Relaxed structures from a DFT study of the aqueous equilibrium [B(HO2)(OH)3]⁻ ⇌ [B(O2)(OH)3]²⁻ + H⁺; ligand, in any protonation state: peroxide

They can include metastable forms and fragments. Learned potentials proposed many of the starting structures.

A dissolved species (1 B, 4 H and 5 O atoms, charge -1, singlet), relaxed in B3LYP-D4 in a continuum of water:
10
pbc="F F F"
B -0.312 -0.112 0.338
O -0.226 -0.029 -1.184
O 0.929 0.763 -1.572
O 0.861 -0.818 0.862
O -0.397 1.217 0.936
O -1.531 -0.875 0.577
H 0.364 1.754 0.674
H 0.945 -1.69 0.453
H -2.311 -0.377 0.294
H 1.676 0.168 -1.379

A dissolved species (1 B, 2 H and 4 O atoms, charge -1, singlet), relaxed in B3LYP-D4 in a continuum of water:
7
pbc="F F F"
B 0.344 0.048 0.021
O -0.635 -0.847 0.581
O -1.934 -0.479 0.054
O -0.018 0.992 -0.809
O 1.605 -0.292 0.516
H 2.29 0.291 0.159
H -1.652 0.287 -0.521

A dissolved species (1 B, 4 H and 5 O atoms, charge -1, singlet), relaxed in B3LYP-D4 in a continuum of water:
10
pbc="F F F"
B -0.312 -0.238 0.182
O -0.285 1.243 0.505
O 0.868 1.853 -0.143
O -0.511 -0.483 -1.249
O -1.439 -0.766 0.939
O 0.963 -0.772 0.681
H 1.597 1.279 0.167
H 0.168 -0.034 -1.772
H -2.277 -0.532 0.516
H 1.228 -1.551 0.174

A dissolved species (1 B, 2 H and 4 O atoms, charge -1, singlet), relaxed in B3LYP-D4 in a continuum of water:
7
pbc="F F F"
B 0.003 -0.004 0.04
O -0.67 -0.401 -1.21
O 0.475 0.621 -1.209
O 0.842 -0.938 0.72
O -0.704 0.78 1.001
H 1.343 -1.476 0.092
H -1.288 1.417 0.567

A dissolved species with 12 outer waters (1 B, 28 H and 17 O atoms, charge -1, singlet), relaxed in B3LYP-D4 in a continuum of water:
46
pbc="F F F"
B 0.029 0.758 -0.102
O -0.294 0.919 -1.589
O 0.366 2.05 -2.21
O 1.283 -0.004 0.06
O 0.162 2.071 0.525
O -1.084 -0.001 0.43
H 0.414 2.735 -0.133
H 1.207 -0.914 -0.292
H -1.927 0.478 0.274
H 1.344 1.881 -2.079
O 3.835 3.193 0.417
H 4.754 3.019 0.672
H 3.291 2.881 1.186
O -0.849 -2.524 1.261
H -1.656 -3.016 0.975
H -1 -1.585 0.964
O 0.984 -2.726 -0.716
H 0.359 -2.83 0.047
H 1.697 -3.368 -0.584
O 2.123 2.349 2.399
H 1.369 2.274 1.76
H 2.29 1.412 2.642
O 2.328 -0.454 2.538
H 1.943 -0.325 1.634
H 1.654 -0.991 3.011
O -3.007 -2.176 -2.054
H -2.082 -1.956 -2.343
H -3.432 -2.559 -2.835
O 2.919 1.427 -1.548
H 2.468 0.792 -0.935
H 3.289 2.103 -0.934
O 0.352 -2.114 3.68
H -0.271 -1.644 4.255
H -0.163 -2.317 2.859
O -2.001 3.534 -1.735
H -1.099 3.187 -1.894
H -1.867 4.359 -1.245
O -0.456 -1.534 -2.782
H 0.098 -2.053 -2.16
H -0.362 -0.607 -2.453
O -3.089 -3.733 0.19
H -3.072 -3.225 -0.661
H -2.934 -4.655 -0.064
O -3.32 1.575 -0.232
H -3.727 2.018 0.528
H -2.867 2.296 -0.731

A dissolved species (1 B, 3 H and 5 O atoms, charge -2, singlet), relaxed in B3LYP-D4 in a continuum of water:
9
pbc="F F F"
B -0.026 0.348 -0.013
O 1.2 -0.399 0.359
O 0.837 -1.824 0.607
O -0.747 -0.423 -1.055
O 0.368 1.674 -0.502
O -0.89 0.614 1.17
H -0.512 -1.346 -0.84
H 0.844 1.584 -1.339
H -1.072 -0.226 1.613

A dissolved species (1 B, 1 H and 4 O atoms, charge -2, singlet), relaxed in B3LYP-D4 in a continuum of water:
6
pbc="F F F"
B 0.674 0.134 0.132
O 0.15 -0.38 -1.088
O -1.327 -0.551 -1.039
O 1.965 0.351 0.277
O -0.321 0.364 1.102
H -1.14 0.082 0.616

A dissolved species (1 B, 1 H and 4 O atoms, charge -2, singlet), relaxed in B3LYP-D4 in a continuum of water:
6
pbc="F F F"
B 0.016 0.648 0.434
O -0.04 -1.147 -1.154
O -0.027 0.315 -1.024
O 0.033 1.958 0.674
O 0.03 -0.448 1.221
H -0.013 -1.326 -0.152

A dissolved species with 12 outer waters (1 B, 27 H and 17 O atoms, charge -2, singlet), relaxed in B3LYP-D4 in a continuum of water:
45
pbc="F F F"
B -0.583 0.291 0.106
O 0.724 -0.29 0.583
O 0.538 -1.453 1.453
O -1.224 -0.625 -0.873
O -0.261 1.558 -0.524
O -1.469 0.585 1.24
H -1.245 -1.552 -0.561
H 0.297 1.443 -1.323
H -1.625 -0.223 1.75
O -0.841 -3.237 0.179
H -1.546 -3.52 0.779
H -0.278 -2.583 0.719
O 2.345 1.528 1.824
H 2.784 0.977 2.507
H 1.775 0.877 1.341
O -3.073 0.448 -4.387
H -3.346 0.474 -3.432
H -3.658 -0.205 -4.799
O -0.61 -0.628 -3.535
H -0.822 -0.665 -2.567
H -1.428 -0.267 -3.942
O -3.569 0.534 -1.711
H -2.781 0.028 -1.385
H -3.326 1.464 -1.5
O 0.467 -0.558 3.946
H 0.451 -0.896 2.996
H 0.209 0.381 3.855
O 1.389 1.135 -2.814
H 1.951 0.49 -2.328
H 0.696 0.567 -3.226
O 3.045 -2.213 1.604
H 2.065 -1.963 1.54
H 3.418 -1.868 0.777
O -0.131 2.154 3.066
H -0.667 1.657 2.399
H 0.778 2.104 2.698
O -2.463 3.021 -1.06
H -2.282 3.55 -1.851
H -1.615 2.53 -0.878
O 3.254 -0.408 3.733
H 2.296 -0.457 3.963
H 3.333 -1.068 3.004
O 2.651 -0.797 -1.201
H 2.468 -1.651 -1.619
H 1.91 -0.667 -0.546
